Relaxed structures from a DFT study of one Zr atom on free-standing monolayer h-BN with a divacancy

They can include metastable forms and reference structures, such as a clean host or a free molecule. Learned potentials proposed many of the starting structures, and made any amorphous part.

A slab (B35N35Zr), relaxed in r2SCAN+rVV10:
71
Lattice="14.9964 0 0 -7.4982 12.9873 0 0 0 14" pbc="T T F"
N -0.626 6.138 6.237
N 1.878 6.136 6.195
N 4.378 6.13 6.224
B -1.876 6.856 6.241
B 0.624 6.855 6.193
B 3.127 6.852 6.196
N -1.878 8.3 6.22
N 0.622 8.298 6.172
N 3.122 8.291 6.195
B -0.628 9.02 6.199
B 1.873 9.017 6.193
N -0.63 10.463 6.22
N 1.869 10.459 6.236
B 0.622 11.183 6.241
B 6.873 0.359 6.287
N 6.878 1.802 6.302
B 5.629 2.523 6.307
B 8.132 2.521 6.332
N 3.128 3.967 6.304
N 5.628 3.965 6.282
N 8.128 3.964 6.319
B -0.625 4.697 6.342
B 1.882 4.699 6.276
B 4.379 4.687 6.263
B 6.879 4.685 6.288
B 9.38 4.683 6.332
N -3.125 6.135 6.281
N 6.877 6.129 6.283
N 9.376 6.129 6.303
B 8.127 6.849 6.307
B 5.628 6.85 6.263
B 10.623 6.853 6.288
N -4.377 8.299 6.296
N 5.626 8.293 6.305
B -3.127 9.018 6.273
B 4.369 9.007 6.276
N -3.128 10.463 6.313
B -1.876 11.184 6.273
B 3.117 11.178 6.341
N -1.878 12.627 6.295
N 0.622 12.625 6.28
B 4.374 0.361 6.367
B 9.372 0.356 6.361
N 4.376 1.803 6.356
N 9.38 1.8 6.39
B 3.13 2.525 6.399
N -1.875 3.98 6.43
N 0.637 3.992 6.362
N 10.628 3.962 6.391
B 11.874 4.691 6.361
N 8.124 8.294 6.356
B 6.875 9.013 6.399
B 9.372 9.017 6.368
N 4.359 10.438 6.361
B -4.37 11.18 6.431
N 3.113 12.619 6.429
B 10.638 2.515 6.466
N -5.624 10.462 6.478
N -4.375 12.625 6.478
N 1.88 1.802 6.564
N 11.883 1.797 6.632
B 0.628 2.571 6.594
N 6.876 10.457 6.564
B 5.585 11.156 6.594
B 1.893 0.347 6.685
B 11.862 0.337 6.654
B 13.136 2.544 6.654
B 8.143 11.173 6.685
N -0.597 1.915 6.875
N 5.541 12.546 6.875
Zr 14.752 0.14 7.828
